Relaxed point defects in SeTe2Zn3 (I-4m2)

Each is one defect in a periodic cell, named by the atoms that it adds and removes. Nearby atoms may have rearranged, and its site needn't be the most stable one. Unless it was free, the lattice is the bulk crystal's, which may come from another functional.

One interstitial H atom (HSe9Te18Zn27, charge +1), loosely relaxed in r2SCAN:
55
Lattice="-6.3397 -6.3397 -8.9171 -6.3397 6.3397 -8.9171 6.3397 -6.3397 -8.9171" pbc="T T T"
Zn -4.218 -6.326 -22.287
Te -2.108 -10.507 -20.72
Te -6.33 -6.321 -20.741
Te -2.098 -6.33 -20.732
Te -10.528 -2.095 -20.725
Te -6.335 -2.105 -20.745
Te -2.101 -2.147 -20.721
Zn -6.344 -4.216 -19.19
Zn -2.131 -8.407 -19.137
Zn -2.132 -4.255 -19.138
Se -4.238 -8.41 -17.828
Se -8.434 -4.215 -17.824
Se -4.238 -4.22 -17.828
Se -8.366 0.015 -17.763
Se -4.356 0.02 -17.762
Se -12.316 0.038 -17.661
Zn -4.222 -6.314 -16.477
Zn 0.017 -6.315 -16.485
Zn -4.236 -2.153 -16.476
Zn 0.023 -2.231 -16.459
Zn -8.406 -2.138 -16.471
Zn 0.044 -10.385 -16.44
Te -2.097 -10.553 -14.969
Te -2.101 -2.079 -14.962
Te -6.335 -6.315 -14.922
Te -2.101 -6.318 -14.938
Te -10.538 -2.088 -14.933
Te -6.321 -2.11 -14.885
Zn -2.102 -8.445 -13.412
Zn 2.115 -8.446 -13.389
Zn -6.301 -4.237 -13.361
Zn -2.095 -4.194 -13.407
Zn 2.109 -4.195 -13.398
Zn -6.31 0.023 -13.368
Zn -2.089 0.028 -13.397
Te -4.188 -4.203 -11.807
Te 0.006 -4.201 -11.824
Te -4.192 0.018 -11.824
Zn 3.528 -6.332 -10.642
Zn -3.972 -6.32 -10.304
Zn -0.045 -6.326 -10.291
Zn -4.184 -2.083 -10.271
Zn -0.004 -2.091 -10.275
Zn -4.182 2.12 -10.274
Se -6.315 -2.054 -8.94
Se -2.094 -2.084 -8.907
Se -6.316 2.102 -8.942
Zn -2.062 -4.173 -7.568
Zn 2.107 -4.144 -7.57
Zn -2.105 0.02 -7.572
Te -4.182 -4.21 -6.006
Te 0.023 -4.187 -5.975
Te -4.209 0.018 -6.003
Zn 0.042 -2.06 -4.451
H -0.62 0.085 -0.955

One interstitial H atom (HSe9Te18Zn27, charge -1), loosely relaxed in r2SCAN:
55
Lattice="-6.3397 -6.3397 -8.9171 -6.3397 6.3397 -8.9171 6.3397 -6.3397 -8.9171" pbc="T T T"
Zn -4.145 -6.331 -22.2
Te -2.079 -10.516 -20.742
Te -6.36 -2.168 -20.729
Te -2.097 -6.13 -20.593
Zn -2.115 -8.359 -19.246
Zn -6.437 -4.299 -19.178
Zn -2.155 -3.735 -18.816
Se -0.013 -8.472 -17.823
Se -4.408 -4.376 -17.815
H -2.302 -2.38 -17.801
Se -8.466 -0.033 -17.825
Se -0.018 -0.043 -17.826
Zn -3.732 -2.181 -16.813
Zn -0.024 -10.609 -16.517
Zn -4.278 -6.427 -16.496
Zn -0.005 -6.363 -16.485
Zn -8.36 -2.128 -16.428
Zn 0.025 -2.125 -16.415
Te -6.179 -2.088 -15.008
Te -2.142 -6.37 -14.936
Te -10.499 -2.082 -14.882
Te -6.336 2.058 -14.935
Te -2.047 -2.15 -14.792
Zn -2.129 -8.488 -13.39
Zn 2.072 -8.489 -13.426
Zn -6.336 -4.158 -13.442
Zn 2.137 -4.22 -13.368
Zn -6.439 -0.08 -13.354
Zn -2.117 -4.294 -13.327
Zn -2.134 -0.016 -13.333
Te -4.249 -4.265 -11.796
Te 0.012 -4.273 -11.796
Te -4.26 -0.022 -11.798
Te -0.008 -0.047 -11.814
Te -4.24 4.187 -11.814
Zn -4.25 -6.381 -10.253
Zn -0.018 -6.39 -10.26
Zn 4.225 -6.341 -10.324
Zn -4.235 -2.137 -10.253
Zn -0.008 -2.151 -10.249
Zn -4.227 2.079 -10.236
Se 2.112 -6.314 -8.97
Se 2.115 -2.167 -8.925
Se -2.12 -2.146 -8.897
Se -2.147 2.091 -8.875
Se -6.261 2.105 -8.834
Zn -2.114 -4.263 -7.564
Zn 2.103 -4.266 -7.588
Zn -2.116 -0.035 -7.56
Te -4.253 -4.275 -6.026
Te 4.215 -4.273 -6.013
Te -4.24 -0.006 -6
Te -0.014 -0.022 -5.987
Zn 0.002 -2.16 -4.5
Te -2.132 -2.069 -3.019

One interstitial H atom (HSe25Te50Zn75, atomic moments summing to 0.6 μB), relaxed in r2SCAN:
151
Lattice="-10.5661 -10.5661 -8.9171 -10.5661 10.5661 -8.9171 10.5661 -10.5661 -8.9171" pbc="T T T"
Te -8.388 -12.713 -23.777
Te -8.388 -8.418 -23.776
Zn -8.451 -10.566 -22.265
Zn -12.681 -6.347 -22.309
Zn -8.426 -6.302 -22.241
Te -6.317 -14.806 -20.696
Te -6.334 -10.566 -20.71
Te -14.787 -6.338 -20.736
Te -10.575 -6.335 -20.728
Te -6.317 -6.326 -20.694
Zn -2.12 -16.917 -19.172
Zn -6.341 -12.679 -19.157
Zn -2.113 -12.679 -19.167
Zn -10.571 -8.451 -19.17
Zn -6.34 -8.453 -19.157
Zn -2.113 -8.452 -19.167
Zn -14.794 -4.221 -19.176
Zn -10.572 -4.221 -19.169
Zn -6.34 -4.212 -19.159
Zn -2.12 -4.214 -19.172
Se -4.224 -12.677 -17.826
Se 0 -12.677 -17.831
Se -8.46 -8.451 -17.828
Se -4.224 -8.454 -17.826
Se 0 -8.453 -17.831
Se -16.91 -4.217 -17.837
Se -12.684 -4.223 -17.831
Se -8.459 -4.224 -17.829
Se -4.225 -4.221 -17.826
Se -16.79 0.001 -17.807
Se -12.662 0.001 -17.819
Se -8.524 0.001 -17.812
Se -4.443 0.002 -17.813
Se -20.663 0.002 -17.533
Zn -4.229 -14.791 -16.491
Zn -0.001 -14.792 -16.498
Zn -8.456 -10.565 -16.491
Zn -4.227 -10.566 -16.486
Zn -0.002 -10.565 -16.492
Zn -12.677 -6.337 -16.489
Zn -8.461 -6.338 -16.487
Zn -4.229 -6.339 -16.492
Zn -0.001 -6.339 -16.498
Zn -16.885 -2.12 -16.475
Zn -12.676 -2.115 -16.483
Zn -8.462 -2.117 -16.481
Zn -4.242 -2.119 -16.493
Zn 0.082 -18.939 -16.408
Zn 0.082 -2.191 -16.409
Te -14.807 -6.317 -14.958
Te -2.104 -2.099 -14.965
Te -2.104 2.101 -14.966
Te -2.113 -14.794 -14.942
Te 2.107 -14.792 -14.937
Te -6.344 -10.565 -14.934
Te -2.113 -10.566 -14.932
Te 2.112 -10.565 -14.944
Te -10.57 -6.345 -14.921
Te -6.344 -6.337 -14.937
Te -2.113 -6.337 -14.944
Te 2.108 -6.34 -14.938
Te -14.776 -2.115 -14.913
Te -10.569 -2.117 -14.917
Te -6.348 -2.117 -14.922
Te -14.776 2.117 -14.913
Te -10.569 2.118 -14.918
Te -6.35 2.119 -14.921
Zn -6.346 -12.681 -13.376
Zn -2.115 -12.682 -13.378
Zn 2.103 -12.678 -13.386
Zn -10.575 -8.466 -13.366
Zn 2.103 -8.453 -13.386
Zn -6.346 -8.45 -13.377
Zn -2.115 -8.448 -13.379
Zn -14.787 -4.229 -13.36
Zn -10.569 -4.23 -13.363
Zn -6.344 -4.229 -13.365
Zn -2.115 -4.218 -13.393
Zn -14.792 0.001 -13.359
Zn -10.569 0.001 -13.365
Zn -6.343 0.001 -13.369
Zn -2.113 0.001 -13.386
Zn -14.788 4.231 -13.36
Zn -10.568 4.231 -13.363
Zn -6.345 4.231 -13.363
Zn 2.141 -4.264 -13.324
Te -8.455 -12.671 -11.81
Te -4.224 -12.677 -11.822
Te -0.007 -12.679 -11.818
Te 4.205 -12.681 -11.827
Te -8.455 -8.46 -11.811
Te -4.224 -8.453 -11.823
Te -0.009 -8.451 -11.819
Te 4.204 -8.449 -11.827
Te -12.677 -4.23 -11.799
Te -8.456 -4.23 -11.806
Te -4.221 -4.227 -11.819
Te -0.009 -4.231 -11.814
Te -12.679 0.001 -11.803
Te -8.456 0 -11.809
Te -4.222 0.001 -11.821
Te -0.01 0.001 -11.811
Te -12.676 4.231 -11.799
Te -8.456 4.231 -11.805
Zn 8.045 -10.565 -10.389
Zn -8.28 -10.565 -10.259
Zn -4.167 -10.564 -10.26
Zn -0.023 -10.564 -10.261
Zn 4.082 -10.565 -10.277
Zn -8.453 -6.345 -10.257
Zn -4.228 -6.343 -10.259
Zn -0.006 -6.343 -10.253
Zn -8.455 -2.113 -10.254
Zn -4.228 -2.113 -10.261
Zn -0.004 -2.115 -10.254
Zn -8.455 2.113 -10.254
Zn -4.228 2.114 -10.261
Zn -8.453 6.347 -10.257
Zn 4.227 -6.353 -10.242
H 9.406 -10.566 -9.444
Se -10.564 -6.34 -8.918
Se -6.344 -6.347 -8.921
Se -2.118 -6.342 -8.914
Se 2.107 -6.341 -8.913
Se 6.341 -6.343 -8.909
Se -6.341 -2.113 -8.92
Se -2.118 -2.114 -8.915
Se 2.106 -2.114 -8.911
Se -6.341 2.115 -8.92
Se -2.119 2.115 -8.914
Se -10.564 6.342 -8.917
Zn -2.11 -8.45 -7.567
Zn -6.318 -8.444 -7.558
Zn 2.105 -8.448 -7.565
Zn 6.321 -8.443 -7.574
Zn -6.35 -4.231 -7.587
Zn -2.111 -4.227 -7.572
Zn 2.105 -4.228 -7.57
Zn -6.34 0.001 -7.582
Zn -2.119 0 -7.575
Zn -6.349 4.232 -7.587
Te -4.241 -4.247 -6.041
Te -0.004 -4.219 -6.004
Te 4.222 -4.228 -6.018
Te -4.236 0.001 -6.022
Te -0.005 0.001 -6.022
Zn -4.26 -2.14 -4.493
Zn -4.259 2.142 -4.493
Zn -0.009 -2.098 -4.449
Te -2.162 -2.134 -2.94
Te -2.162 2.136 -2.94
